Relaxed structures: amorphous SiO2/HfO2 with an oxide layer of 50% Ba and 50% Ge

Each slab has the added oxide between SiO2 below and HfO2 above. Learned potentials melted, quenched and relaxed it. DFT then relaxed only its middle, for up to 12 steps.

A slab (Ba4Ge4Hf24O108Si24), relaxed in r2SCAN:
164
Lattice="10.5 0 0 0 10.5 0 0 0 30" pbc="T T F"
O 0.076 7.246 5.428
O 2.615 6.814 5.604
O 3.907 4.44 6.009
O 7.717 6.801 5.957
O 5.443 2.107 6.095
O 6.523 4.466 6.146
O 1.752 9.341 6.07
O 5.176 6.732 6.246
Si 1.427 7.761 6.18
O 3.986 0.092 6.254
Si 3.738 6.014 6.437
Si 9.23 7.217 6.357
O 6.92 10.473 6.44
O 9.103 8.836 6.543
Si 5.208 3.607 6.572
Si 6.545 5.991 6.713
Si 5.449 0.635 6.774
Si 2.524 10.424 7.002
O 1.488 1.186 7.228
Si 8.323 10.082 7.211
O 9.348 0.839 7.413
O 10.342 3.313 7.442
O 9.539 5.99 7.401
O 1.266 7.563 7.796
Si 0.108 1.765 7.922
O 3.376 6.123 8.022
O 5.057 3.62 8.188
Si 10.142 4.735 8.222
O 5.37 0.556 8.394
O 6.45 5.825 8.364
O 2.964 9.984 8.521
O 7.96 9.428 8.637
O 1.083 5.178 8.833
Si 2.001 6.512 8.793
O 9.088 4.384 9.323
Si 5.653 4.68 9.251
Si 4.172 0.146 9.399
O 0.289 1.925 9.474
O 3.384 1.45 10.058
O 2.38 7.154 10.181
O 6.798 4.023 10.27
O 4.485 5.01 10.346
Si 8.364 9.475 10.263
O 8.916 7.97 10.609
O 4.393 9.634 10.636
O 9.572 0.033 10.684
Si 8.364 4.104 10.694
Si 10.113 1.558 10.87
O 7.18 10.095 11.214
O 8.97 2.665 11.271
Si 2.597 1.698 11.473
O 8.78 5.373 11.626
O 0.966 1.533 11.772
O 2.931 3.244 11.787
Si 3.937 4.511 11.803
Si 9.337 6.928 11.85
Si 2.146 7.016 11.756
O 0.536 6.925 11.97
Si 3.897 9.609 12.235
O 3.03 5.777 12.363
O 2.799 8.372 12.409
O 3.139 0.528 12.455
Si 6.609 10.478 12.708
O 5.193 4.102 12.763
O 5.92 1.483 12.863
O 5.361 9.443 12.921
O 8.747 7.455 13.184
Si 5.477 2.802 13.787
Ba 0.291 9.511 13.772
O 7.775 10.256 13.83
O 4.072 2.783 14.658
O 6.712 3.148 14.75
O 3.453 9.647 14.696
Ba 7.358 6.008 14.884
O 0.305 0.765 15.42
O 6.28 8.836 15.399
Si 7.766 9.538 15.366
Ba 3.366 7.114 15.554
O 8.848 8.385 15.571
O 0.955 7.865 15.651
Ge 4.83 9.896 15.68
O 2.327 4.875 15.942
O 5.539 0.941 16.035
Ge 3.764 3.877 16.024
O 8.988 2.917 16.219
O 5.091 5.065 16.202
O 8.12 0.222 16.415
Ge 10.462 2.035 16.522
Hf 7.179 2.124 16.496
O 9.051 6.014 16.714
Ge 10.119 7.45 16.694
O 1.463 2.754 16.985
O 4.315 9.127 17.209
Ba 1.812 10.176 17.362
O 3.763 3.526 17.782
O 6.941 3.66 17.948
Hf 1.696 4.658 17.992
O 10.012 8.756 17.967
O 0.603 6.514 18.052
O 10.088 1.233 18.174
O 3.433 6.118 18.302
O 6.828 6.24 18.322
O 3.703 0.92 18.403
O 6.936 1.115 18.413
O 7.001 9.063 18.38
O 10.336 4.021 18.46
Hf 5.19 5.006 18.497
Hf 8.569 4.955 18.492
Hf 5.282 10.235 18.704
Hf 8.655 10.192 18.688
O 1.846 8.679 19.578
O 1.902 3.564 19.713
Hf 3.412 2.222 19.83
Hf 0.132 7.615 19.798
Hf 6.964 7.615 19.826
Hf 0.02 2.439 19.862
Hf 6.91 2.434 19.95
O 5.167 3.513 19.917
Hf 3.341 7.398 19.902
O 5.02 8.676 19.919
O 8.573 3.519 20.049
O 8.776 6.229 20.074
O 8.788 8.753 20.142
O 8.728 0.972 20.324
O 1.631 1.14 20.314
O 5.207 6.175 20.288
O 5.281 0.959 20.392
O 1.662 6.244 20.389
O 3.449 2.128 21.98
O 6.956 2.124 21.978
O 10.459 2.128 21.981
O 3.445 7.376 21.963
O 6.955 7.37 21.959
O 10.462 7.376 21.962
O 3.457 4.847 22.174
O 6.957 4.841 22.164
O 10.457 4.846 22.173
O 3.455 10.101 22.163
O 6.957 10.096 22.157
O 10.46 10.1 22.163
Hf 5.208 5.958 22.447
Hf 8.707 5.957 22.447
Hf 1.707 0.719 22.461
Hf 5.207 0.714 22.456
Hf 8.709 0.713 22.456
Hf 1.707 5.963 22.452
Hf 3.455 8.625 23.549
Hf 6.957 8.622 23.543
Hf 10.459 8.623 23.548
Hf 3.457 3.377 23.567
Hf 6.957 3.374 23.564
Hf 10.457 3.377 23.568
O 1.706 2.081 23.943
O 5.207 2.078 23.933
O 8.707 2.076 23.936
O 1.706 7.331 23.927
O 5.205 7.329 23.914
O 8.708 7.326 23.915
O 1.707 4.526 23.986
O 5.21 4.523 23.986
O 8.703 4.522 23.985
O 1.707 9.773 23.98
O 5.209 9.769 23.975
O 8.706 9.767 23.973

A slab (Ba4Ge4Hf24O108Si24), relaxed in r2SCAN:
164
Lattice="10.5 0 0 0 10.5 0 0 0 29" pbc="T T F"
O 3.533 9.895 5.037
O 1.272 0.677 5.126
O 3.287 2.171 5.093
O 3.229 7.18 5.387
O 9.991 2.781 5.48
Si 2.821 0.724 5.641
O 2.45 4.68 5.604
O 9.232 0.253 5.83
O 5.011 3.895 5.781
Si 0.002 1.269 5.887
O 7.404 2.807 5.937
Si 3.462 3.5 6
Si 3.416 8.642 6.068
Si 2.376 6.126 6.298
Si 8.826 3.444 6.408
O 8.62 5.064 6.507
O 0.836 6.633 6.46
Si 6.089 3.212 6.785
O 1.993 8.897 6.864
O 4.726 8.61 7.001
O 7.237 9.408 6.955
Si 8.752 9.887 7.129
O 3.221 0.674 7.247
O 6.768 6.92 7.201
O 9.786 8.64 7.301
O 0.48 1.343 7.447
Si 0.744 7.982 7.391
O 5.498 1.942 7.607
O 3.233 3.182 7.599
Si 7.53 5.58 7.623
Si 6.188 8.374 7.619
O 6.457 4.384 7.836
O 3.021 6.167 7.813
O 9.069 2.975 7.95
Si 3.953 1.817 8.148
O 8.807 0.345 8.448
Si 9.789 1.639 8.507
O 1.133 7.533 8.933
O 8.262 5.832 9.009
O 6.056 8.668 9.206
Si 2.562 6.785 9.257
O 3.97 1.867 9.742
O 3.594 7.939 9.686
O 10.366 1.771 9.954
Si 4.876 8.668 10.322
O 2.537 5.779 10.528
Si 8.511 5.651 10.609
O 4.364 10.123 10.774
O 8.66 4.033 10.901
Si 3.531 0.957 11.038
O 1.949 0.843 11.065
O 9.695 6.497 11.101
Ba 6.084 3.309 11.344
O 6.984 5.891 11.268
Si 0.381 1.296 11.426
O 5.426 8.011 11.657
Ba 0.577 8.223 11.977
O 10.165 0.072 12.095
Si 3.021 5.407 12.072
O 0.096 2.685 12.248
O 2.741 3.813 12.244
O 4.657 5.609 12.216
O 4.149 1.728 12.345
Si 9.073 3.252 12.304
Si 5.977 6.638 12.31
O 7.95 2.116 12.46
O 2.244 6.313 13.142
Si 3.105 2.633 13.333
O 8.946 4.32 13.512
O 2.008 1.466 13.63
O 9.216 8.11 13.592
O 6.628 7 13.7
O 2.46 9.115 14.006
Ba 8.573 0.195 14.186
O 6.393 4.279 14.403
Si 2.203 0.096 14.557
O 3.646 3.337 14.642
Ge 8.137 7.311 14.647
Si 7.971 4.3 14.832
Hf 2.498 7.033 15.028
O 4.311 6.326 15.339
O 0.745 0.196 15.355
O 3.465 0.605 15.438
O 8.32 5.766 15.529
O 8.292 2.988 15.742
Hf 4.909 4.5 15.806
O 7.902 8.562 15.814
O 0.857 7.918 15.929
O 1.939 5.589 16.238
O 5.592 2.309 16.347
O 6.05 10.043 16.349
Ge 4.844 0.721 16.495
Ge 0.498 9.43 16.621
O 6.361 4.617 17.224
Ba 1.962 2.405 17.268
Hf 7.296 2.661 17.53
O 9.606 9.892 17.548
O 1.885 9.935 17.591
Hf 7.402 9.19 17.678
O 3.804 4.36 17.799
O 4.032 0.841 18.031
O 6.209 7.494 17.979
O 8.698 7.472 18.112
O 7.782 0.809 18.169
O 8.577 4.087 18.245
Hf 2.325 5.838 18.174
O 3.407 7.724 18.178
Hf 7.473 5.885 18.401
O 0.223 2.042 18.945
O 1.017 4.57 18.861
O 1.102 7.355 18.948
Ge 2.065 8.922 19.02
O 5.988 2.579 19.25
O 5.863 9.551 19.377
Hf 9.54 0.565 19.518
Hf 4.912 7.687 19.526
Hf 4.988 0.861 19.738
Hf 9.901 3.812 19.692
Hf 4.672 4.132 19.665
Hf 9.798 7.77 19.733
O 6.008 5.759 19.795
O 0.563 9.551 19.875
O 3.418 5.814 20.069
O 8.874 5.854 20.116
O 3.375 9.347 20.139
O 8.506 9.305 20.113
O 3.56 2.414 20.166
O 8.617 2.274 20.262
O 4.578 0.606 21.786
O 9.829 0.596 21.8
O 4.579 4.103 21.786
O 9.831 4.098 21.802
O 4.58 7.605 21.782
O 9.831 7.6 21.803
O 2.051 0.6 21.981
O 7.303 0.609 21.992
O 2.053 4.103 21.984
O 7.305 4.106 21.991
O 2.05 7.603 21.98
O 7.307 7.608 21.991
Hf 3.17 2.353 22.267
Hf 8.421 2.356 22.287
Hf 3.169 5.855 22.267
Hf 8.422 5.856 22.287
Hf 3.169 9.353 22.265
Hf 8.421 9.359 22.285
Hf 0.589 0.599 23.38
Hf 5.83 0.608 23.374
Hf 0.59 4.1 23.381
Hf 5.831 4.107 23.374
Hf 0.589 7.601 23.381
Hf 5.831 7.608 23.371
O 4.54 2.36 23.742
O 4.538 5.86 23.741
O 4.538 9.357 23.738
O 1.74 2.349 23.799
O 9.798 2.35 23.755
O 6.981 2.359 23.809
O 9.794 5.848 23.76
O 1.737 5.854 23.799
O 6.978 5.858 23.804
O 1.738 9.348 23.799
O 6.978 9.359 23.805
O 9.794 9.356 23.759

A slab (Ba4Ge4Hf24O108Si24), relaxed in r2SCAN:
164
Lattice="10.5 0 0 0 10.5 0 0 0 29" pbc="T T F"
O 6.418 1.572 5.103
O 6.151 4.342 5.129
O 4.098 6.416 5.104
O 1.29 6.825 5.149
O 9.166 7.465 5.249
O 8.534 3.008 5.276
O 7.341 9.453 5.41
O 0.769 2.7 5.675
Si 6.956 3.012 5.673
O 10.021 4.987 5.738
Si 5.498 5.743 5.737
O 6.619 6.899 5.68
O 4.811 10.078 5.668
Si 2.75 7.057 5.843
Si 6.309 0.128 5.862
Si 10.364 6.546 5.879
Si 7.791 7.989 5.963
O 2.642 0.963 6.133
Si 9.867 3.431 6.084
O 2.774 8.665 6.074
Si 3.431 10.082 6.497
Si 2.055 2.389 6.631
O 3.116 3.634 6.652
O 5.06 5.32 7.243
O 2.64 6.227 7.237
O 6.863 2.955 7.306
O 6.517 0.387 7.447
O 10.346 6.828 7.49
Si 3.524 4.917 7.596
O 8.091 8.083 7.571
O 9.66 3.035 7.658
O 3.594 10.123 8.103
O 1.585 2.335 8.19
Si 6.589 1.735 8.333
Si 9.029 7.041 8.41
O 8.13 5.674 8.584
Si 0.25 2.962 8.858
O 5.133 1.977 9.025
O 3.33 4.698 9.161
O 0.496 4.467 9.465
O 5.898 4.532 9.546
O 7.594 1.463 9.595
Si 3.593 9.621 9.652
O 9.4 7.845 9.764
Si 7.241 5.373 9.951
O 4.856 8.637 9.976
O 2.335 8.668 10.027
O 10.366 1.991 10.066
O 6.783 6.943 10.217
Si 4.483 4.687 10.271
O 3.725 0.488 10.593
Si 4.671 1.812 10.559
Si 5.451 7.468 10.918
Si 0.625 5.049 10.971
O 4.085 3.285 11.081
O 1.845 6.133 11.084
Si 7.495 1.287 11.219
O 4.56 6.076 11.165
O 7.748 4.687 11.263
Si 9.669 7.588 11.313
Si 2.032 7.778 11.388
O 9.909 6.006 11.478
O 5.938 1.66 11.591
Si 10.293 2.183 11.683
O 0.517 8.319 11.784
O 7.621 10.241 11.759
O 8.637 2.153 11.973
O 0.394 3.747 11.954
O 5.94 8.183 12.318
O 8.575 7.963 12.448
O 0.487 1.102 12.547
O 2.997 8.133 12.572
Si 7.327 8.973 12.723
Ba 8.738 4.868 13.576
Ba 4.431 3.578 13.8
Ba 0.334 9.766 14.109
O 7.137 9.273 14.292
O 2.913 1.797 14.445
Ba 4.381 8.965 14.464
O 2.614 4.786 14.826
O 6.77 3.51 14.93
O 0.809 7.096 15.423
O 8.692 7.473 15.719
Ge 2.171 6.048 15.832
Ge 2.729 1.289 16.045
O 8.959 10.369 16.041
O 9.288 4.159 16.061
O 3.61 7.108 16.125
Ge 7.839 8.981 16.07
O 4.162 0.254 16.228
O 1.246 0.405 16.276
Ge 7.606 3.679 16.404
O 6.267 8.912 16.991
Hf 10.177 7.149 17.162
O 1.221 5.462 17.356
O 6.567 4.737 17.461
O 3.133 2.176 17.644
O 8.267 2.494 17.611
O 0.81 8.781 17.64
Hf 10.239 0.029 17.741
O 5.809 1.945 17.946
Hf 4.617 7.257 17.931
O 8.832 8.741 17.876
Hf 10.025 3.792 18.044
O 3.852 5.378 18.014
O 0.339 1.967 18.05
O 9.122 5.662 18.13
O 3.638 8.963 18.148
Hf 4.724 0.219 18.164
Hf 4.877 3.659 18.384
O 6.308 7.116 19.025
Hf 2.199 5.467 19.346
Hf 7.375 1.883 19.37
Hf 1.951 1.951 19.399
Hf 7.572 5.477 19.382
O 0.981 7.048 19.446
Hf 1.995 8.768 19.37
Hf 7.538 8.825 19.365
O 6.287 10.461 19.419
O 1.054 0.067 19.463
O 1.005 3.851 19.501
O 8.788 0.296 19.593
O 3.565 0.516 19.777
O 8.8 3.649 19.779
O 6.246 3.737 19.788
O 3.548 7.15 19.792
O 3.493 3.598 19.856
O 8.61 7.209 19.995
O 2.362 1.955 21.482
O 7.612 1.955 21.485
O 2.362 5.457 21.482
O 7.612 5.456 21.484
O 2.362 8.955 21.481
O 7.612 8.953 21.484
O 4.891 1.954 21.68
O 10.139 1.952 21.684
O 4.891 5.453 21.679
O 10.139 5.452 21.682
O 4.89 8.955 21.678
O 10.14 8.953 21.681
Hf 3.779 0.205 21.966
Hf 9.029 0.2 21.969
Hf 3.779 3.705 21.965
Hf 9.027 3.701 21.97
Hf 3.778 7.204 21.964
Hf 9.027 7.202 21.969
Hf 1.115 1.952 23.069
Hf 6.364 1.953 23.069
Hf 1.115 5.451 23.069
Hf 6.364 5.453 23.069
Hf 1.116 8.951 23.068
Hf 6.363 8.953 23.068
O 2.412 0.204 23.438
O 7.661 0.202 23.442
O 2.41 3.704 23.437
O 7.66 3.705 23.443
O 2.412 7.204 23.44
O 7.661 7.204 23.444
O 5.219 0.205 23.491
O 10.47 0.201 23.494
O 5.219 3.705 23.493
O 10.47 3.702 23.497
O 5.22 7.205 23.491
O 10.471 7.202 23.494

A slab (Ba4Ge4Hf24O108Si24), relaxed in r2SCAN:
164
Lattice="10.5 0 0 0 10.5 0 0 0 29" pbc="T T F"
O 2.559 4.74 5.012
O 4.433 6.752 5.026
O 5.259 4.156 5.082
O 10.474 4.151 5.349
Si 4.066 5.213 5.46
O 2.59 8.597 5.458
O 5.133 9.379 5.521
O 5.955 1.586 5.566
O 10.284 9.016 5.737
O 7.864 3.404 5.759
Si 6.244 3.152 5.946
Si 4.122 8.143 5.865
Si 1.242 4.993 5.963
O 0.971 6.608 5.995
O 7.634 10.082 6.023
Si 6.064 0.06 6.18
Si 1.165 8.214 6.166
Si 9.262 3.897 6.424
Si 8.955 9.348 6.662
O 3.843 5.244 7.059
O 9.126 5.378 7.066
O 8.441 7.936 7.236
O 5.896 3.523 7.492
O 1.379 4.453 7.515
O 4.256 7.725 7.463
O 9.848 2.943 7.638
O 5.434 0.229 7.68
O 1.408 8.662 7.699
O 6.817 6.023 7.839
Si 8.358 6.497 7.916
O 9.446 10.3 7.876
Si 3.867 6.323 8.252
Si 0.545 3.571 8.613
Si 6.134 4.733 8.553
O 2.486 6.637 9.001
Si 2.046 8.204 9.137
Si 5.978 0.049 9.221
O 4.815 5.463 9.229
O 7.427 0.817 9.335
Si 8.993 0.279 9.356
O 1.611 2.69 9.391
O 8.942 6.577 9.415
O 3.42 8.937 9.674
O 10.285 4.383 9.79
O 6.848 4.176 9.874
O 2.006 0.356 10.038
O 10.014 1.368 9.994
O 6.205 9.107 9.971
O 4.768 0.722 10.092
O 0.969 8.291 10.312
Si 1.069 1.581 10.444
O 9.043 9.535 10.367
Si 9.544 5.583 10.536
Si 3.439 10.321 10.522
O 6.493 6.668 10.847
Si 6.76 5.125 11.243
Si 6.317 8.181 11.337
O 8.378 5.058 11.563
O 0.016 6.29 11.592
Si 0.847 7.692 11.83
O 1.306 1.903 11.976
Si 8.959 9.432 11.98
O 3.478 10.371 12.124
O 7.611 8.582 12.237
O 5.795 4.545 12.34
O 5.032 8.22 12.32
O 8.821 0.411 12.616
Ba 6.174 2.032 12.604
O 2.137 7.405 12.647
O 10.283 8.722 12.577
Ge 4.368 9.5 13.378
Si 1.504 2.274 13.578
Ba 3.529 5.553 13.586
O 1.432 3.854 13.662
O 8.333 2.611 13.865
Ba 9.601 4.879 13.917
Si 9.115 1.244 14.028
O 5.708 10.437 13.985
O 0.232 1.424 14.257
O 2.826 1.662 14.308
O 3.288 9.093 14.669
O 8.586 0.299 15.233
O 9.82 7.136 15.247
O 4.818 6.947 15.329
O 7.223 5.036 15.388
O 5.879 2.309 15.577
Ba 0.666 9.491 15.77
Hf 6.711 0.15 16.064
Hf 3.571 1.765 16.214
O 3.046 3.772 16.253
O 6.547 8.684 16.255
Ge 6.572 3.708 16.374
Hf 4.259 8.587 16.414
O 4.685 0.084 16.542
Hf 6.41 6.606 16.462
O 10.075 4.668 16.621
Ge 9.725 6.424 16.783
O 5.459 4.835 17.227
O 2.554 8.253 17.268
O 2.167 1.065 17.358
O 7.683 3.459 17.689
O 8.184 6.611 17.709
Ge 9.423 3.522 17.837
O 7.087 0.664 17.944
O 9.77 1.824 17.874
O 5.122 7.238 17.945
O 0.026 7.509 17.905
O 4.584 2.487 18.039
Hf 3.582 4.299 17.969
O 2.201 5.717 18.678
Hf 1.804 7.856 19.074
O 2.156 3.294 19.179
O 5.046 9.721 19.163
Hf 5.414 1.132 19.337
O 9.869 4.419 19.276
O 8.868 9.392 19.264
O 1.328 9.708 19.286
Hf 8.758 0.839 19.446
Hf 1.8 1.121 19.394
Hf 8.939 7.501 19.482
Hf 5.277 7.946 19.773
Hf 1.147 4.738 20.038
O 3.594 1.404 20.242
O 7.093 7.233 20.222
O 0.021 1.617 20.264
O 7.113 1.685 20.256
O 0.244 6.885 20.267
O 3.452 7.391 20.251
O 1.812 0.369 21.893
O 5.31 0.369 21.893
O 8.813 0.369 21.894
O 1.81 5.62 21.892
O 5.311 5.62 21.892
O 8.813 5.62 21.891
O 1.812 2.894 22.086
O 5.311 2.895 22.088
O 8.809 2.895 22.085
O 1.81 8.146 22.084
O 5.311 8.146 22.087
O 8.811 8.146 22.085
Hf 0.059 1.78 22.375
Hf 3.561 1.78 22.376
Hf 7.06 1.78 22.377
Hf 0.06 7.03 22.374
Hf 3.56 7.031 22.374
Hf 7.06 7.031 22.375
Hf 1.812 4.366 23.475
Hf 5.311 4.367 23.475
Hf 8.811 4.367 23.475
Hf 1.811 9.616 23.476
Hf 5.312 9.616 23.477
Hf 8.812 9.616 23.477
O 0.06 5.66 23.848
O 3.56 5.66 23.848
O 7.063 5.66 23.848
O 0.062 0.41 23.851
O 3.561 0.41 23.852
O 7.061 0.409 23.851
O 0.06 3.219 23.898
O 3.561 3.219 23.901
O 7.06 3.218 23.904
O 0.061 8.468 23.9
O 3.56 8.468 23.9
O 7.061 8.468 23.902

A slab (Ba4Ge4Hf24O108Si24), relaxed in r2SCAN:
164
Lattice="10.5 0 0 0 10.5 0 0 0 29" pbc="T T F"
O 8.712 0.802 5.085
O 0.924 1.578 5.199
O 3.072 6.178 5.24
O 3.571 0.845 5.252
O 9.361 3.34 5.327
O 2.744 3.464 5.34
O 8.337 8.736 5.526
O 6.132 10.405 5.483
O 0.664 5.128 5.648
Si 9.87 1.815 5.664
O 8.807 6.131 5.736
O 4.128 8.732 5.71
Si 2.43 1.911 5.768
Si 7.721 10.218 5.828
Si 2.249 4.91 5.889
Si 4.583 10.281 6.009
Si 9.651 4.77 6.07
Si 3.612 7.319 6.296
Si 8.448 7.494 6.566
O 4.711 6.505 7.175
O 9.931 1.533 7.268
O 7.008 7.413 7.26
O 2.352 7.602 7.306
O 2.51 1.845 7.396
O 7.852 10.403 7.441
O 2.392 4.998 7.514
O 4.439 0.126 7.612
O 9.295 4.494 7.643
O 9.434 7.773 7.844
O 7.606 2.42 7.937
O 6.715 4.896 8.024
Si 6.062 6.389 8.035
Si 8.604 1.15 8.121
Si 2.115 6.365 8.345
Si 3.667 1.329 8.414
Si 7.96 3.932 8.395
O 4.771 2.489 8.79
O 0.667 6.435 9.034
Si 9.891 7.364 9.313
O 9.091 0.851 9.615
O 5.802 6.581 9.636
O 2.687 1.317 9.748
O 3.037 6.262 9.684
O 8.509 3.768 9.892
O 8.725 6.447 9.973
Si 5.493 2.436 10.289
O 10.188 8.601 10.339
O 6.739 1.376 10.422
O 5.916 3.986 10.495
O 0.462 2.889 10.673
Si 2.025 2.389 10.843
O 2.757 3.865 10.795
Si 5.754 5.538 10.882
Si 8.219 1.01 10.972
Si 9.515 3.458 11.116
Si 2.897 5.449 11.082
O 4.616 2.024 11.551
Si 8.531 6.166 11.568
O 4.391 5.704 11.774
Si 9.587 8.944 11.835
O 8.463 10.141 11.792
O 8.764 2.234 11.906
O 9.455 4.865 11.947
O 6.967 5.837 11.92
O 1.777 6.032 12.082
O 2.153 1.548 12.221
O 8.729 7.623 12.214
O 4.091 9.587 12.269
Ge 3.74 0.723 12.484
O 0.229 9.31 12.92
Si 1.336 6.299 13.645
O 10.277 6.63 13.793
O 4.403 1.252 14.012
O 2.062 7.719 14.1
Ba 4.903 7.895 14.131
Ba 5.602 3.582 14.317
Si 1.121 9.085 14.312
O 1.79 5.01 14.478
O 2.061 10.302 14.702
O 7.839 8.269 14.802
Ge 9.286 7.418 15.088
O 8.03 3.409 15.277
O 0.003 8.749 15.509
Ba 7.331 0.221 15.713
Hf 3.525 0.867 15.803
O 2.593 2.722 15.779
O 4.133 5.347 15.797
Ge 2.635 4.472 15.956
O 4.783 9.653 16.008
O 9.385 5.951 16.073
O 5.28 1.952 16.238
O 6.641 5.908 16.277
Ge 7.946 4.709 16.412
Ba 0.097 2.338 16.784
O 1.515 4.709 17.309
O 1.399 0.219 17.509
O 9.105 0.344 17.676
O 6.635 3.842 17.697
O 9.115 4.321 17.797
Hf 5.218 5.722 17.799
O 4.061 7.461 17.829
O 1.268 7.611 17.826
O 3.83 0.72 17.91
O 4.054 4.033 18.006
O 9.273 7.647 17.961
Hf 4.966 9.344 18.009
Hf 10.495 5.986 18.122
Hf 0.068 9.333 18.123
O 6.376 0.416 18.26
Hf 5.281 2.288 18.264
O 6.593 8.33 18.29
O 1.446 2.455 19.141
O 6.695 5.829 19.275
Hf 2.38 0.687 19.351
Hf 8.051 0.753 19.395
Hf 7.846 4.043 19.428
Hf 2.57 4.095 19.406
Hf 2.621 7.519 19.379
Hf 7.922 7.504 19.418
O 1.371 5.787 19.626
O 6.685 2.391 19.743
O 1.295 9.393 19.707
O 9.18 2.378 19.826
O 9.218 5.833 19.847
O 3.918 5.864 19.831
O 3.897 9.313 19.78
O 3.891 2.319 19.898
O 8.994 9.397 19.852
O 2.737 0.61 21.518
O 7.99 0.604 21.516
O 2.738 4.098 21.509
O 7.992 4.116 21.508
O 2.744 7.587 21.515
O 7.995 7.615 21.507
O 0.016 0.606 21.723
O 5.262 0.608 21.712
O 0.015 4.109 21.71
O 5.267 4.106 21.696
O 0.022 7.609 21.707
O 5.268 7.603 21.698
Hf 4.146 2.358 21.998
Hf 9.403 2.359 22.001
Hf 4.147 5.853 21.992
Hf 9.403 5.861 21.994
Hf 4.154 9.352 21.996
Hf 9.403 9.356 22.005
Hf 1.488 0.604 23.106
Hf 6.734 0.608 23.097
Hf 1.487 4.105 23.097
Hf 6.731 4.111 23.089
Hf 1.486 7.601 23.099
Hf 6.737 7.606 23.089
O 0.336 2.359 23.531
O 2.777 2.358 23.474
O 5.584 2.364 23.521
O 8.023 2.365 23.463
O 2.776 5.844 23.469
O 0.333 5.859 23.526
O 5.582 5.857 23.518
O 8.023 5.865 23.459
O 2.778 9.348 23.463
O 0.338 9.351 23.536
O 5.587 9.354 23.52
O 8.026 9.357 23.472

A slab (Ba4Ge4Hf24O108Si24), relaxed in r2SCAN:
164
Lattice="10.5 0 0 0 10.5 0 0 0 29" pbc="T T F"
O 4.519 5.859 5.005
O 6.736 7.377 5.144
O 4.384 8.617 5.107
O 4.951 3.143 5.34
O 5.227 0.574 5.542
O 8.844 5.83 5.482
Si 5.155 7.275 5.528
O 8.979 3.137 5.681
O 2.621 10.382 5.794
O 0.638 4.596 5.939
Si 4.517 4.554 5.996
Si 4.161 9.939 6.013
Si 8.043 7.101 6.079
O 9.036 8.365 6.141
O 8.569 0.456 6.188
O 1.422 2.11 6.249
Si 9.541 4.578 6.198
Si 5.426 1.963 6.357
Si 8.461 1.982 6.703
O 3.075 4.313 6.689
Si 1.598 0.597 6.83
Si 1.624 3.633 6.803
O 6.899 2.22 6.922
Si 9.264 9.726 6.977
O 0.322 10.137 7.022
O 5.689 4.797 7.103
O 5.017 7.252 7.154
O 7.51 6.721 7.576
O 4.508 1.939 7.711
O 4.37 9.854 7.653
O 9.303 4.631 7.832
Si 6.006 6.187 7.875
O 9.339 2.092 8.084
O 2.257 0.732 8.308
O 1.1 3.578 8.356
O 8.564 9.489 8.445
Si 3.866 0.668 8.494
Si 10.008 3.449 8.716
O 5.813 6.293 9.481
Si 8.687 8.886 9.933
O 4.387 0.585 9.979
O 7.645 7.732 10.208
Ba 6.755 2.268 10.338
O 9.593 3.323 10.26
O 10.168 8.289 10.281
O 10.015 5.698 10.838
Si 6.085 7.394 10.801
O 5.674 9.017 10.796
O 8.433 10.239 10.851
Si 4.505 10.015 11.229
Si 9.131 4.46 11.398
O 4.465 6.872 11.399
Si 0.024 7.136 11.381
O 4.702 3.036 11.511
O 7.549 4.412 11.459
O 3.154 9.17 11.461
O 1.629 7.075 11.629
O 2.432 1.475 11.957
Si 3.141 7.623 12.013
O 4.868 0.56 12.42
Si 3.934 1.992 12.449
O 6.805 7.142 12.409
O 0.025 10.322 12.434
Si 8.919 10.434 12.392
O 9.588 7.339 12.71
O 8.476 1.467 12.781
O 9.716 4.058 12.883
Ge 1.395 0.675 13.13
Ba 5.331 5.002 13.185
Si 8.096 7.711 13.265
O 8.116 9.353 13.3
O 3.334 7.51 13.6
Ge 9.486 2.572 13.749
O 3.848 2.58 13.927
O 0.629 2.039 13.989
O 2.245 10.137 14.151
O 8.003 7.108 14.781
Hf 2.72 8.528 15.248
O 8.671 2.713 15.279
Ba 2.199 3.861 15.543
O 4.705 4.481 15.782
Ba 5.306 1.626 15.859
O 5.638 6.997 15.896
O 0.688 8.534 15.918
O 2.359 6.591 16.039
Si 7.258 6.966 16.228
O 3.978 9.558 16.271
O 10.45 0.723 16.458
O 7.556 0.473 16.571
Ge 8.942 1.512 16.598
O 0.168 5.178 16.657
Si 5.307 5.581 16.746
Ge 0.724 6.866 16.65
O 7.077 5.38 16.825
O 7.877 7.853 17.41
Hf 0.527 9.84 17.841
O 2.238 0.475 17.922
O 1.853 2.99 17.986
O 5.418 0.536 18.091
O 8.983 2.577 18.078
O 5.929 3.114 18.117
O 10.443 7.486 18.121
O 2.181 8.48 18.149
O 4.798 5.876 18.235
O 5.506 8.518 18.32
Hf 7.104 9.809 18.294
Hf 3.817 9.705 18.359
Hf 0.462 4.242 18.563
O 9.118 10.082 18.574
Hf 7.477 4.204 18.698
O 9.28 5.253 19.093
O 1.731 5.503 19.268
Hf 2.171 1.749 19.621
Hf 8.897 7.157 19.582
O 0.51 0.469 19.731
Hf 5.458 1.868 19.71
O 7.073 5.865 19.734
Hf 5.521 7.115 19.7
O 7.233 0.606 19.849
Hf 1.827 7.336 19.753
Hf 9.175 1.327 19.875
O 3.791 0.491 19.958
O 7.287 8.354 20.114
O 0.207 2.98 20.188
O 3.788 3.004 20.23
O 3.715 8.104 20.178
O 7.324 3.063 20.293
O 0.106 8.175 20.322
O 2.001 1.837 21.884
O 5.493 1.835 21.885
O 8.988 1.835 21.886
O 1.997 7.093 21.859
O 5.49 7.088 21.863
O 8.989 7.09 21.86
O 1.997 4.363 22.069
O 5.493 4.361 22.08
O 8.993 4.36 22.075
O 2 9.62 22.057
O 5.502 9.618 22.06
O 8.997 9.618 22.058
Hf 0.248 8.503 22.338
Hf 3.749 8.501 22.339
Hf 7.248 8.5 22.342
Hf 0.246 3.249 22.367
Hf 3.744 3.245 22.371
Hf 7.242 3.247 22.373
Hf 1.996 5.841 23.448
Hf 2 0.579 23.462
Hf 5.5 0.579 23.464
Hf 8.998 0.579 23.463
Hf 5.493 5.841 23.455
Hf 8.995 5.841 23.45
O 0.247 1.874 23.837
O 3.747 1.873 23.846
O 7.242 1.875 23.847
O 0.244 7.133 23.809
O 3.742 7.133 23.817
O 7.242 7.134 23.818
O 0.247 4.694 23.884
O 3.741 4.691 23.892
O 7.245 4.694 23.89
O 0.249 9.931 23.876
O 3.751 9.929 23.876
O 7.252 9.93 23.881
